Relaxed structures: Ca2AuO2Br

Biaxial strain was applied to Ca2AuO2Br in the (0001) plane. Positive strain is tensile. Indices refer to the conventional cell of the ordered crystal (R-3m). The atoms and the rest of the lattice relaxed, so that the only stress is the imposed one.

Ca2AuO2Br (R-3m), relaxed in AM05 (Quantum ESPRESSO):
{"group": "R-3m", "cell": {"a": 3.792, "c": 28.513}, "sites": [["Au", "3a", 0, 0, 0], ["Br", "3b", 0, 0, 0.5], ["Ca", "6c", 0, 0, 0.244], ["O", "6c", 0, 0, 0.0705]]}

Ca2AuO2Br (R-3m), relaxed in vdW-DF3-opt2 (Quantum ESPRESSO):
{"group": "R-3m", "cell": {"a": 3.783, "c": 28.49}, "sites": [["Au", "3a", 0, 0, 0], ["Br", "3b", 0, 0, 0.5], ["Ca", "6c", 0, 0, 0.2435], ["O", "6c", 0, 0, 0.0709]]}

Ca2AuO2Br (R-3m), relaxed in LDA (SIESTA):
{"group": "R-3m", "cell": {"a": 3.712, "c": 28.166}, "sites": [["Au", "3a", 0, 0, 0], ["Br", "3b", 0, 0, 0.5], ["Ca", "6c", 0, 0, 0.2428], ["O", "6c", 0, 0, 0.0711]]}

Ca2AuO2Br (R-3m), -1.5% biaxial strain in the (0001) plane, relaxed in r2SCAN (our DFT code):
{"group": "R-3m", "cell": {"a": 3.74, "c": 28.867}, "sites": [["Au", "3a", 0, 0, 0], ["Br", "3b", 0, 0, 0.5], ["Ca", "6c", 0, 0, 0.2435], ["O", "6c", 0, 0, 0.0698]]}

Ca2AuO2Br (R-3m), -1.5% biaxial strain in the (0001) plane, relaxed in PBEsol (our DFT code):
{"group": "R-3m", "cell": {"a": 3.713, "c": 28.616}, "sites": [["Au", "3a", 0, 0, 0], ["Br", "3b", 0, 0, 0.5], ["Ca", "6c", 0, 0, 0.2435], ["O", "6c", 0, 0, 0.07]]}

Ca2AuO2Br (R-3m), -1.5% biaxial strain in the (0001) plane, relaxed in AM05 (Quantum ESPRESSO):
{"group": "R-3m", "cell": {"a": 3.735, "c": 28.787}, "sites": [["Au", "3a", 0, 0, 0], ["Br", "3b", 0, 0, 0.5], ["Ca", "6c", 0, 0, 0.2437], ["O", "6c", 0, 0, 0.0699]]}

Ca2AuO2Br (R-3m), -1.5% biaxial strain in the (0001) plane, relaxed in vdW-DF3-opt2 (Quantum ESPRESSO):
{"group": "R-3m", "cell": {"a": 3.726, "c": 28.782}, "sites": [["Au", "3a", 0, 0, 0], ["Br", "3b", 0, 0, 0.5], ["Ca", "6c", 0, 0, 0.2432], ["O", "6c", 0, 0, 0.0702]]}

Ca2AuO2Br (R-3m), -1.5% biaxial strain in the (0001) plane, relaxed in HSE06 (our DFT code):
{"group": "R-3m", "cell": {"a": 3.743, "c": 29.045}, "sites": [["Au", "3a", 0, 0, 0], ["Br", "3b", 0, 0, 0.5], ["Ca", "6c", 0, 0, 0.2438], ["O", "6c", 0, 0, 0.0692]]}

Ca2AuO2Br (R-3m), -1.5% biaxial strain in the (0001) plane, relaxed in LDA (SIESTA):
{"group": "R-3m", "cell": {"a": 3.657, "c": 28.48}, "sites": [["Au", "3a", 0, 0, 0], ["Br", "3b", 0, 0, 0.5], ["Ca", "6c", 0, 0, 0.2424], ["O", "6c", 0, 0, 0.0704]]}

Ca2AuO2Br (R-3m), -3% biaxial strain in the (0001) plane, relaxed in r2SCAN (our DFT code):
{"group": "R-3m", "cell": {"a": 3.683, "c": 29.164}, "sites": [["Au", "3a", 0, 0, 0], ["Br", "3b", 0, 0, 0.5], ["Ca", "6c", 0, 0, 0.2432], ["O", "6c", 0, 0, 0.0691]]}

Ca2AuO2Br (R-3m), -3% biaxial strain in the (0001) plane, relaxed in PBEsol (our DFT code):
{"group": "R-3m", "cell": {"a": 3.656, "c": 28.927}, "sites": [["Au", "3a", 0, 0, 0], ["Br", "3b", 0, 0, 0.5], ["Ca", "6c", 0, 0, 0.2431], ["O", "6c", 0, 0, 0.0693]]}

Ca2AuO2Br (R-3m), -3% biaxial strain in the (0001) plane, relaxed in AM05 (Quantum ESPRESSO):
{"group": "R-3m", "cell": {"a": 3.678, "c": 29.079}, "sites": [["Au", "3a", 0, 0, 0], ["Br", "3b", 0, 0, 0.5], ["Ca", "6c", 0, 0, 0.2434], ["O", "6c", 0, 0, 0.0692]]}

Ca2AuO2Br (R-3m), -3% biaxial strain in the (0001) plane, relaxed in vdW-DF3-opt2 (Quantum ESPRESSO):
{"group": "R-3m", "cell": {"a": 3.669, "c": 29.091}, "sites": [["Au", "3a", 0, 0, 0], ["Br", "3b", 0, 0, 0.5], ["Ca", "6c", 0, 0, 0.2428], ["O", "6c", 0, 0, 0.0695]]}

Ca2AuO2Br (R-3m), -3% biaxial strain in the (0001) plane, relaxed in HSE06 (our DFT code):
{"group": "R-3m", "cell": {"a": 3.686, "c": 29.323}, "sites": [["Au", "3a", 0, 0, 0], ["Br", "3b", 0, 0, 0.5], ["Ca", "6c", 0, 0, 0.2434], ["O", "6c", 0, 0, 0.0686]]}

Ca2AuO2Br (R-3m), -3% biaxial strain in the (0001) plane, relaxed in LDA (SIESTA):
{"group": "R-3m", "cell": {"a": 3.601, "c": 28.817}, "sites": [["Au", "3a", 0, 0, 0], ["Br", "3b", 0, 0, 0.5], ["Ca", "6c", 0, 0, 0.2421], ["O", "6c", 0, 0, 0.0696]]}

Ca2AuO2Br (R-3m), -4.5% biaxial strain in the (0001) plane, relaxed in r2SCAN (our DFT code):
{"group": "R-3m", "cell": {"a": 3.626, "c": 29.479}, "sites": [["Au", "3a", 0, 0, 0], ["Br", "3b", 0, 0, 0.5], ["Ca", "6c", 0, 0, 0.2428], ["O", "6c", 0, 0, 0.0685]]}

Ca2AuO2Br (R-3m), -4.5% biaxial strain in the (0001) plane, relaxed in PBEsol (our DFT code):
{"group": "R-3m", "cell": {"a": 3.6, "c": 29.251}, "sites": [["Au", "3a", 0, 0, 0], ["Br", "3b", 0, 0, 0.5], ["Ca", "6c", 0, 0, 0.2428], ["O", "6c", 0, 0, 0.0685]]}

Ca2AuO2Br (R-3m), -4.5% biaxial strain in the (0001) plane, relaxed in AM05 (Quantum ESPRESSO):
{"group": "R-3m", "cell": {"a": 3.621, "c": 29.388}, "sites": [["Au", "3a", 0, 0, 0], ["Br", "3b", 0, 0, 0.5], ["Ca", "6c", 0, 0, 0.243], ["O", "6c", 0, 0, 0.0685]]}

Ca2AuO2Br (R-3m), -4.5% biaxial strain in the (0001) plane, relaxed in vdW-DF3-opt2 (Quantum ESPRESSO):
{"group": "R-3m", "cell": {"a": 3.612, "c": 29.417}, "sites": [["Au", "3a", 0, 0, 0], ["Br", "3b", 0, 0, 0.5], ["Ca", "6c", 0, 0, 0.2424], ["O", "6c", 0, 0, 0.0688]]}

Ca2AuO2Br (R-3m), -4.5% biaxial strain in the (0001) plane, relaxed in HSE06 (our DFT code):
{"group": "R-3m", "cell": {"a": 3.629, "c": 29.616}, "sites": [["Au", "3a", 0, 0, 0], ["Br", "3b", 0, 0, 0.5], ["Ca", "6c", 0, 0, 0.2431], ["O", "6c", 0, 0, 0.068]]}

Ca2AuO2Br (R-3m), -4.5% biaxial strain in the (0001) plane, relaxed in LDA (SIESTA):
{"group": "R-3m", "cell": {"a": 3.545, "c": 29.168}, "sites": [["Au", "3a", 0, 0, 0], ["Br", "3b", 0, 0, 0.5], ["Ca", "6c", 0, 0, 0.2417], ["O", "6c", 0, 0, 0.0688]]}

Ca2AuO2Br (R-3m), -4.5% biaxial strain in the (0001) plane, other dimensions held, relaxed in r2SCAN (our DFT code):
{"group": "R-3m", "cell": {"a": 3.626, "c": 28.587}, "sites": [["Au", "3a", 0, 0, 0], ["Br", "3b", 0, 0, 0.5], ["Ca", "6c", 0, 0, 0.2421], ["O", "6c", 0, 0, 0.07]]}

Ca2AuO2Br (R-3m), -4.5% biaxial strain in the (0001) plane, other dimensions held, relaxed in PBEsol (our DFT code):
{"group": "R-3m", "cell": {"a": 3.6, "c": 28.328}, "sites": [["Au", "3a", 0, 0, 0], ["Br", "3b", 0, 0, 0.5], ["Ca", "6c", 0, 0, 0.242], ["O", "6c", 0, 0, 0.0702]]}

Ca2AuO2Br (R-3m), -4.5% biaxial strain in the (0001) plane, other dimensions held, relaxed in AM05 (Quantum ESPRESSO):
{"group": "R-3m", "cell": {"a": 3.621, "c": 28.513}, "sites": [["Au", "3a", 0, 0, 0], ["Br", "3b", 0, 0, 0.5], ["Ca", "6c", 0, 0, 0.2423], ["O", "6c", 0, 0, 0.0701]]}

Ca2AuO2Br (R-3m), -4.5% biaxial strain in the (0001) plane, other dimensions held, relaxed in vdW-DF3-opt2 (Quantum ESPRESSO):
{"group": "R-3m", "cell": {"a": 3.612, "c": 28.49}, "sites": [["Au", "3a", 0, 0, 0], ["Br", "3b", 0, 0, 0.5], ["Ca", "6c", 0, 0, 0.2418], ["O", "6c", 0, 0, 0.0704]]}

Ca2AuO2Br (R-3m), -4.5% biaxial strain in the (0001) plane, other dimensions held, relaxed in HSE06 (our DFT code):
{"group": "R-3m", "cell": {"a": 3.629, "c": 28.783}, "sites": [["Au", "3a", 0, 0, 0], ["Br", "3b", 0, 0, 0.5], ["Ca", "6c", 0, 0, 0.2424], ["O", "6c", 0, 0, 0.0694]]}

Ca2AuO2Br (R-3m), -4.5% biaxial strain in the (0001) plane, other dimensions held, relaxed in LDA (SIESTA):
{"group": "R-3m", "cell": {"a": 3.545, "c": 28.165}, "sites": [["Au", "3a", 0, 0, 0], ["Br", "3b", 0, 0, 0.5], ["Ca", "6c", 0, 0, 0.2409], ["O", "6c", 0, 0, 0.0706]]}
